Relaxed structures: P-3m1 Ag2F(01-11) on P42/mnm ZnF2(100)

5 cells of Ag2F(01-11) on 6 of ZnF2(100), with [1-213] along [001]; the film is strained by −2.1% and −3.4% in the plane and +3.9% along its normal. The learned potential PET-MAD placed the film on the substrate, for up to three pairs of terminations. DFT then relaxed up to 6 Å on each side of the interface, with the rest of the substrate held and the rest of the film rigid, and the same atoms of each slab alone.

The interface (50 Ag, 121 F and 48 Zn atoms), relaxed in r2SCAN+rVV10:
219
Lattice="-6.264 0 0 -3.132 -14.0489 0 0 0 44.8" pbc="T T F"
F -6.267 -12.324 7.134
F -3.135 -12.324 7.134
F -6.267 -7.641 7.134
F -3.135 -7.641 7.134
F -6.267 -2.958 7.134
F -3.135 -2.958 7.134
Zn -7.832 -11.743 8.108
Zn -4.7 -11.743 8.108
Zn -7.832 -7.06 8.108
Zn -4.7 -7.06 8.108
Zn -4.7 -2.377 8.108
Zn -1.568 -2.377 8.108
F -6.265 -10.679 8.984
F -3.133 -10.679 8.984
F -6.265 -5.996 8.984
F -3.133 -5.996 8.984
F -6.265 -1.313 8.984
F -3.133 -1.313 8.984
F -7.829 -13.075 9.598
F -4.697 -13.075 9.598
F -7.829 -8.393 9.598
F -4.697 -8.393 9.598
F -4.697 -3.709 9.598
F -1.565 -3.709 9.598
Zn -6.263 -14.043 10.483
Zn -3.131 -14.043 10.483
Zn -6.263 -9.36 10.483
Zn -3.131 -9.36 10.483
Zn -6.263 -4.677 10.483
Zn -3.131 -4.677 10.483
F -7.829 -10.301 11.386
F -4.696 -10.301 11.386
F -4.696 -5.618 11.386
F -1.564 -5.618 11.386
F -4.696 -0.935 11.386
F -1.564 -0.935 11.386
F -6.264 -12.639 11.921
F -3.132 -12.639 11.921
F -6.264 -7.956 11.921
F -3.132 -7.956 11.921
F -6.264 -3.273 11.921
F -3.132 -3.273 11.921
Zn -7.83 -11.707 12.827
Zn -4.698 -11.707 12.827
Zn -4.698 -7.024 12.827
Zn -1.566 -7.024 12.827
Zn -4.698 -2.341 12.827
Zn -1.566 -2.341 12.827
F -6.264 -10.784 13.751
F -3.132 -10.784 13.751
F -6.264 -6.101 13.751
F -3.132 -6.101 13.751
F -6.264 -1.418 13.751
F -3.132 -1.418 13.751
F -7.83 -13.125 14.245
F -4.698 -13.125 14.245
F -7.83 -8.443 14.245
F -4.698 -8.443 14.245
F -4.698 -3.759 14.245
F -1.566 -3.759 14.245
Zn -6.264 -9.366 15.169
Zn -3.132 -9.366 15.169
Zn -6.264 -4.683 15.169
Zn -3.132 -4.683 15.169
Zn -3.132 0 15.169
Zn 0 0 15.169
F -7.83 -10.289 16.092
F -4.698 -10.289 16.092
F -4.698 -5.606 16.092
F -1.566 -5.606 16.092
F -4.698 -0.923 16.092
F -1.566 -0.923 16.092
F -6.264 -12.631 16.587
F -3.132 -12.631 16.587
F -6.264 -7.948 16.587
F -3.132 -7.948 16.587
F -6.264 -3.265 16.587
F -3.132 -3.265 16.587
Zn -7.83 -11.707 17.51
Zn -4.698 -11.707 17.51
Zn -4.698 -7.024 17.51
Zn -1.566 -7.024 17.51
Zn -4.698 -2.341 17.51
Zn -1.566 -2.341 17.51
F -6.264 -10.784 18.434
F -3.132 -10.784 18.434
F -6.264 -6.101 18.434
F -3.132 -6.101 18.434
F -6.264 -1.418 18.434
F -3.132 -1.418 18.434
F -7.83 -13.125 18.928
F -4.698 -13.125 18.928
F -7.83 -8.443 18.928
F -4.698 -8.443 18.928
F -4.698 -3.759 18.928
F -1.566 -3.759 18.928
Zn -6.264 -9.366 19.852
Zn -3.132 -9.366 19.852
Zn -6.264 -4.683 19.852
Zn -3.132 -4.683 19.852
Zn -3.132 0 19.852
Zn 0 0 19.852
F -7.835 -10.327 20.699
F -4.677 -10.335 20.691
F -4.689 -5.631 20.744
F -1.571 -5.638 20.733
F -4.712 -0.962 20.741
F -1.576 -0.963 20.74
F -6.266 -12.686 21.316
F -3.126 -12.681 21.326
F -6.229 -8.005 21.342
F -3.109 -7.984 21.335
F -6.299 -3.322 21.326
F -3.163 -3.308 21.319
Zn -7.815 -11.664 22.17
Zn -4.659 -11.677 22.158
Zn -4.645 -6.996 22.236
Zn -1.564 -7.016 22.216
Zn -4.748 -2.361 22.183
Zn -1.616 -2.365 22.189
F -6.213 -10.646 22.866
F -3.09 -10.662 23.025
F -6.252 -6.002 22.95
F -3.197 -1.354 23.024
F -6.335 -1.33 23.004
F -3.095 -5.966 23.09
F -7.918 -12.963 23.697
F -4.82 -12.953 23.703
F -7.705 -8.296 23.773
F -4.575 -8.284 23.786
F -4.762 -3.599 23.756
F -1.577 -3.595 23.775
Zn -3.329 -14.023 24.426
Zn -6.077 -9.406 24.398
Zn -6.283 -4.719 24.441
Zn -3.352 -0.042 24.475
Zn -2.911 -9.434 24.662
Zn -3.162 -4.657 24.719
F -7.49 -10.416 25.242
F -4.575 -10.35 25.298
F -4.787 -5.665 25.302
F -1.49 -5.573 25.407
F -4.972 -0.724 25.392
F -1.795 -0.716 25.403
F -3.324 -3.501 26.331
F -2.714 -8.704 26.491
Ag -5.476 -2.554 27.422
F -7.821 -11.939 27.488
Ag -6.501 -10.029 27.536
Ag -7.226 -7.314 27.496
Ag -5.68 -12.9 27.613
Ag -3.772 -10.936 27.577
Ag -4.602 -8.054 27.563
Ag -5.12 -5.284 27.649
Ag -1.417 -4.375 27.576
Ag -1.852 -1.688 27.623
Ag -9.293 -13.724 27.691
F -2.997 -6.178 27.693
F -4.016 -0.746 27.764
F -2.759 -10.621 29.882
F -3.438 -7.901 29.949
Ag -4.293 -12.501 30.018
Ag -6.899 -11.641 29.998
Ag -4.953 -9.711 29.962
Ag -7.526 -8.819 29.985
Ag -5.597 -6.882 29.979
Ag -1.93 -6.036 30
Ag -6.206 -4.081 29.956
Ag -2.514 -3.212 30.011
F -4.662 -2.284 30.01
Ag -0.508 -1.28 30.025
Ag -3.114 -0.433 30.035
F -8.389 -13.467 30.085
F -4.047 -5.031 30.062
Ag -7.468 -13.268 32.409
F -3.354 -12.268 32.427
Ag -8.094 -10.458 32.409
F -3.981 -9.458 32.427
Ag -2.457 -7.648 32.409
F -4.607 -6.648 32.427
Ag -3.083 -4.838 32.409
F -5.233 -3.838 32.427
Ag -3.71 -2.029 32.409
F -5.86 -1.029 32.427
Ag -5.499 -11.264 32.45
Ag -6.126 -8.454 32.45
Ag -6.752 -5.644 32.45
Ag -1.114 -2.835 32.45
Ag -1.741 -0.025 32.45
F -3.946 -13.873 34.875
Ag -6.067 -12.891 34.858
Ag -8.675 -12.015 34.861
F -4.573 -11.063 34.875
Ag -6.694 -10.082 34.858
Ag -3.037 -9.205 34.861
F -5.199 -8.253 34.875
Ag -7.32 -7.272 34.858
Ag -3.663 -6.396 34.861
F -5.826 -5.443 34.875
Ag -1.683 -4.462 34.858
Ag -4.29 -3.586 34.861
F -6.452 -2.633 34.875
Ag -2.309 -1.652 34.858
Ag -4.916 -0.776 34.861
Ag -9.181 -13.601 37.273
Ag -7.161 -11.667 37.288
Ag -3.544 -10.791 37.273
Ag -7.788 -8.857 37.288
Ag -4.17 -7.982 37.273
Ag -2.15 -6.047 37.288
Ag -4.797 -5.172 37.273
Ag -2.776 -3.237 37.288
Ag -5.423 -2.362 37.273
Ag -3.403 -0.428 37.288
F -5.035 -12.628 37.602
F -5.661 -9.819 37.602
F -6.288 -7.009 37.602
F -6.914 -4.199 37.602
F -1.277 -1.389 37.602

The strained slab of P-3m1 Ag2F(01-11) alone (50 Ag and 25 F atoms), relaxed in r2SCAN+rVV10:
75
Lattice="-6.264 0 0 -3.132 -14.0489 0 0 0 24" pbc="T T F"
F -7.944 -11.925 6.883
F -2.307 -9.115 6.884
F -2.934 -6.305 6.885
F -3.56 -3.496 6.883
F -4.185 -0.685 6.893
Ag -3.17 -13.757 7.173
Ag -5.808 -12.893 7.166
Ag -3.796 -10.947 7.171
Ag -6.436 -10.085 7.166
Ag -4.423 -8.137 7.172
Ag -7.062 -7.275 7.167
Ag -5.05 -5.328 7.171
Ag -1.424 -4.465 7.166
Ag -5.675 -2.518 7.173
Ag -2.049 -1.656 7.166
F -8.427 -13.502 9.569
Ag -4.328 -12.538 9.572
Ag -6.922 -11.672 9.581
F -2.789 -10.693 9.566
Ag -4.954 -9.729 9.57
Ag -7.548 -8.863 9.581
F -3.415 -7.883 9.567
Ag -5.581 -6.919 9.571
Ag -1.911 -6.053 9.581
F -4.041 -5.073 9.567
Ag -6.207 -4.109 9.571
Ag -2.537 -3.243 9.581
F -4.668 -2.264 9.569
Ag -0.57 -1.299 9.572
Ag -3.164 -0.433 9.579
Ag -7.486 -13.292 11.988
F -3.372 -12.292 12.006
Ag -5.517 -11.288 12.029
Ag -8.112 -10.482 11.988
F -3.999 -9.482 12.006
Ag -6.144 -8.478 12.029
Ag -2.475 -7.672 11.988
F -4.625 -6.672 12.006
Ag -6.77 -5.668 12.029
Ag -3.101 -4.862 11.988
F -5.251 -3.862 12.006
Ag -1.132 -2.858 12.029
Ag -3.728 -2.053 11.988
F -5.878 -1.052 12.006
Ag -1.759 -0.049 12.029
Ag -6.086 -12.915 14.437
Ag -8.693 -12.039 14.44
Ag -6.712 -10.105 14.437
Ag -3.055 -9.229 14.44
Ag -7.338 -7.296 14.437
Ag -3.681 -6.419 14.44
Ag -1.701 -4.486 14.437
Ag -4.308 -3.61 14.44
Ag -2.327 -1.676 14.437
Ag -4.934 -0.8 14.44
F -3.964 -13.896 14.454
F -4.591 -11.087 14.454
F -5.217 -8.277 14.454
F -5.844 -5.467 14.454
F -6.47 -2.657 14.454
Ag -9.2 -13.625 16.851
Ag -7.179 -11.691 16.867
Ag -3.562 -10.815 16.851
Ag -7.806 -8.881 16.867
Ag -4.188 -8.006 16.851
Ag -2.168 -6.071 16.867
Ag -4.815 -5.196 16.851
Ag -2.794 -3.261 16.867
Ag -5.441 -2.386 16.851
Ag -3.421 -0.452 16.867
F -5.053 -12.652 17.181
F -5.679 -9.843 17.181
F -6.306 -7.033 17.181
F -6.932 -4.223 17.181
F -1.294 -1.413 17.181
